Relaxed surfaces of ZrTa2C2 (R-3m)

Miller indices refer to the conventional cell with roughly a = 3.2 Å, c = 22.7 Å. A slab's termination, or an adsorbate's site, needn't be the most stable one. Unless it was free, the lattice is the bulk crystal's, which may come from another functional.

A (0 1 -1 14) slab (16 C, 16 Ta and 8 Zr atoms), relaxed in r2SCAN:
40
Lattice="3.1912 0 0 0 14.9989 0 0 0 27.4854" pbc="T T F"
Ta 0 2.664 7.676
C 1.596 4.003 7.994
Zr 0 5.56 8.846
Ta 1.596 0.242 8.983
C 0 1.575 9.453
C 1.596 7.119 9.543
Ta 0 8.335 10.248
Zr 1.596 3.145 10.257
Ta 0 12.799 10.387
C 1.596 14.148 10.806
C 0 4.686 10.965
Ta 1.596 6.019 11.55
Zr 0 0.736 11.642
Ta 1.596 10.407 11.746
C 0 11.822 12.23
C 1.596 2.271 12.412
Ta 0 3.655 12.921
Zr 1.596 13.365 13.055
Ta 0 8.05 13.151
C 1.596 9.458 13.66
C 0 14.892 13.825
Ta 1.596 1.301 14.334
Zr 0 10.984 14.431
Ta 1.596 5.696 14.565
C 0 7.08 15.073
C 1.596 12.528 15.255
Ta 0 13.943 15.74
Zr 1.596 8.614 15.843
Ta 0 3.332 15.936
C 1.596 4.665 16.521
C 0 10.202 16.679
Ta 1.596 11.551 17.098
Ta 1.596 1.015 17.237
Zr 0 6.206 17.228
C 0 2.232 17.942
C 1.596 7.776 18.033
Ta 0 9.109 18.503
Zr 1.596 3.79 18.639
C 0 5.347 19.491
Ta 1.596 6.687 19.81

A (0 1 -1 17) slab (18 C, 18 Ta and 9 Zr atoms), relaxed in r2SCAN:
45
Lattice="3.1912 0 0 1.5956 17.4325 0 0 0 27.7842" pbc="T T F"
Ta 3.191 2.302 7.679
C 1.596 3.609 8.108
Ta 3.191 17.207 8.801
Zr 3.191 5.092 9.082
C 3.191 1.074 9.359
C 1.596 6.587 9.907
Ta 1.596 14.702 9.988
Zr 1.596 2.572 10.294
C 3.191 15.987 10.533
Ta 3.191 7.74 10.709
C 3.191 4.045 11.124
Ta 3.191 12.171 11.203
Zr 3.191 0.059 11.486
C 1.596 13.487 11.728
Ta 1.596 5.324 11.814
C 1.596 1.522 12.372
Ta 1.596 9.682 12.378
Zr 3.191 14.994 12.689
Ta 3.191 2.857 12.991
C 3.191 11.05 12.962
Ta 3.191 7.221 13.58
C 1.596 16.463 13.585
Zr 1.596 12.52 13.892
Ta 1.596 0.387 14.204
C 1.596 8.577 14.199
Ta 1.596 4.75 14.793
C 3.191 13.99 14.822
Zr 3.191 10.046 15.096
C 3.191 6.085 15.412
Ta 1.596 15.358 15.407
Ta 3.191 2.283 15.97
C 1.596 11.553 16.057
Zr 1.596 7.548 16.298
Ta 3.191 12.869 16.582
C 1.596 3.562 16.66
Ta 3.191 17.3 17.075
C 3.191 9.053 17.251
Zr 3.191 5.035 17.491
Ta 1.596 10.338 17.796
C 3.191 1.02 17.877
C 1.596 6.533 18.426
Zr 1.596 2.515 18.702
Ta 3.191 7.833 18.984
C 3.191 3.998 19.677
Ta 1.596 5.306 20.106

A (0 1 -1 23) slab (22 C, 22 Ta and 11 Zr atoms), relaxed in r2SCAN:
55
Lattice="3.1912 0 0 1.5956 22.5293 0 0 0 28.0519" pbc="T T F"
Ta 3.191 1.784 7.682
C 1.596 3.035 8.249
Ta 3.191 21.684 8.526
C 3.191 0.385 9.224
Zr 3.191 4.404 9.379
Ta 1.596 19.07 9.449
C 3.191 20.293 10.123
Zr 1.596 1.771 10.313
C 1.596 5.801 10.359
Ta 3.191 16.464 10.394
C 1.596 17.698 11.061
Zr 1.596 21.681 11.23
C 3.191 3.144 11.296
Ta 3.191 6.857 11.281
Ta 1.596 13.864 11.326
C 3.191 15.092 11.998
Ta 1.596 4.339 12.12
Zr 3.191 19.077 12.166
C 1.596 0.507 12.27
Ta 3.191 11.219 12.262
C 1.596 12.467 12.913
Ta 3.191 1.766 13.028
Zr 1.596 16.472 13.094
Ta 1.596 8.609 13.151
C 1.596 20.432 13.214
C 3.191 9.899 13.876
Zr 3.191 13.869 14.026
Ta 3.191 21.713 13.973
Ta 3.191 6.025 14.079
C 3.191 17.839 14.176
C 1.596 7.306 14.838
Ta 1.596 19.129 14.901
Ta 1.596 3.443 15.024
Zr 1.596 11.265 14.958
C 1.596 15.27 15.139
C 3.191 4.701 15.781
Ta 3.191 16.519 15.79
Ta 3.191 0.869 15.932
Zr 3.191 8.66 15.885
C 3.191 12.646 16.054
Ta 1.596 13.874 16.726
C 1.596 2.065 16.755
Zr 1.596 6.056 16.822
Ta 3.191 20.881 16.771
C 1.596 10.04 16.991
Zr 3.191 3.437 17.739
Ta 3.191 11.274 17.657
C 1.596 21.937 17.693
C 3.191 7.444 17.928
Ta 1.596 8.667 18.602
Zr 1.596 0.804 18.673
C 1.596 4.824 18.828
Ta 3.191 6.054 19.526
C 3.191 2.173 19.802
Ta 1.596 3.425 20.37

A (0 1 -1 20) slab (20 C, 20 Ta and 10 Zr atoms), relaxed in r2SCAN:
50
Lattice="3.1912 0 0 0 19.9523 0 0 0 27.9537" pbc="T T F"
Ta 0 2.013 7.681
C 1.596 3.29 8.19
Ta 1.596 19.378 8.647
C 0 0.686 9.287
Zr 0 4.711 9.253
Ta 0 16.802 9.696
C 1.596 6.153 10.168
Zr 1.596 2.124 10.308
C 1.596 18.059 10.302
Ta 1.596 14.243 10.744
Ta 0 7.251 11.04
C 0 3.542 11.227
Zr 0 19.5 11.347
C 0 15.502 11.364
Ta 0 11.649 11.807
Ta 1.596 4.775 11.994
C 1.596 0.95 12.321
C 1.596 12.932 12.403
Zr 1.596 16.935 12.406
Ta 1.596 9.095 12.822
Ta 0 2.245 13.02
Zr 0 14.374 13.443
C 0 18.343 13.384
C 0 10.42 13.49
Ta 0 6.557 13.871
Ta 1.596 19.659 14.083
Zr 1.596 11.842 14.511
C 1.596 15.796 14.464
C 1.596 7.873 14.569
Ta 1.596 4.019 14.934
Ta 0 17.121 15.132
Zr 0 9.281 15.548
C 0 5.314 15.632
C 0 13.284 15.551
Ta 0 1.489 15.96
Ta 1.596 14.568 16.146
Zr 1.596 6.716 16.606
C 1.596 10.714 16.589
C 1.596 2.722 16.726
Ta 1.596 18.965 16.914
Ta 0 11.973 17.21
Zr 0 4.14 17.646
C 0 8.157 17.652
C 0 0.111 17.786
Ta 1.596 9.414 18.258
Zr 1.596 1.552 18.7
C 1.596 5.577 18.667
Ta 0 6.838 19.307
C 0 2.973 19.764
Ta 1.596 4.25 20.272

A (1 1 -2 18) slab (22 C, 22 Ta and 11 Zr atoms), relaxed in r2SCAN with the first 20 atoms held:
55
Lattice="5.5273 0 0 1.8424 12.2591 0 0 0 25.8688" pbc="T T F"
C 0.921 0.135 11.392
Zr 1.842 2.291 11.532
Ta 1.842 10.427 11.487
Ta 3.685 6.414 11.578
C 2.764 4.446 11.672
C 5.527 11.149 12.389
Zr 4.606 1.044 12.529
Ta 4.606 9.181 12.483
Ta 0.921 5.168 12.575
C 5.527 3.2 12.669
C 2.764 9.902 13.386
Ta 1.842 7.935 13.48
Zr 3.685 12.058 13.526
Ta 3.685 3.921 13.571
C 2.764 1.953 13.665
C 5.527 8.656 14.382
Ta 4.606 6.688 14.476
Zr 6.449 10.811 14.522
Ta 0.921 2.675 14.568
C 5.527 0.707 14.662
Zr 1.824 7.506 7.636
Ta 5.393 2.945 7.685
C 2.604 9.53 7.764
Ta 3.621 11.297 7.899
C 3.741 3.828 8.372
Ta 2.793 1.848 8.625
Zr 4.653 6.038 8.611
C 5.577 8.163 8.64
Ta 6.399 10.145 8.763
C 0.954 2.639 9.394
Ta 5.547 0.613 9.487
Zr 1.903 4.779 9.528
Ta 3.751 8.87 9.531
C 2.79 6.904 9.582
C 3.675 1.37 10.432
Ta 4.602 11.656 10.506
Zr 4.636 3.551 10.583
Ta 6.504 7.627 10.609
C 5.527 5.681 10.65
C 2.796 7.412 15.483
Ta 3.672 1.502 15.611
Ta 1.806 5.458 15.587
Zr 3.644 9.566 15.569
C 4.576 11.73 15.714
Ta 4.636 4.197 16.375
C 5.509 6.198 16.447
Zr 6.425 8.315 16.433
Ta 0.867 0.268 16.482
C 1.763 10.562 16.718
C 5.449 2.246 16.832
Ta 1.87 3.035 17.216
C 2.898 4.849 17.33
Zr 3.79 6.97 17.439
Ta 5.485 11.045 17.465
C 4.742 9.198 17.583
